Relaxed surfaces of AlGaNa2O4 (I-4)

Miller indices refer to the conventional cell with roughly a = 5.0 Å, c = 8.1 Å. A slab's termination, or an adsorbate's site, needn't be the most stable one. Unless it was free, the lattice is the bulk crystal's, which may come from another functional.

A (101) slab (3 Al, 3 Ga, 6 Na and 12 O atoms), relaxed in r2SCAN with the first 8 atoms held:
24
Lattice="5.0928 0 0 -2.5464 4.6154 0 0 0 26.6604" pbc="T T F"
Na 0 0.401 11.658
O 0.844 3.511 12.233
Na 2.546 2.006 12.719
O 1.311 0.244 13.595
Al 0 3.611 13.781
O -0.844 2.147 14.295
Ga 0 0.601 14.843
O 1.236 3.928 15.003
Na -0.145 3.356 7.645
O 3.416 1.703 7.924
Na -0.13 0.319 8.676
Al 2.582 1.799 9.436
O 1.312 3.039 9.358
O 1.723 0.308 9.961
Ga -0.007 3.388 10.603
O 3.775 2.095 10.749
Na 2.528 2.172 15.812
O 0.862 0.703 16.475
Na -0.08 3.733 17.04
O 3.86 1.876 17.855
Al 0.001 0.632 18.034
O 1.732 3.74 18.311
Ga 2.343 2.144 18.754
O 1.239 0.879 19.239
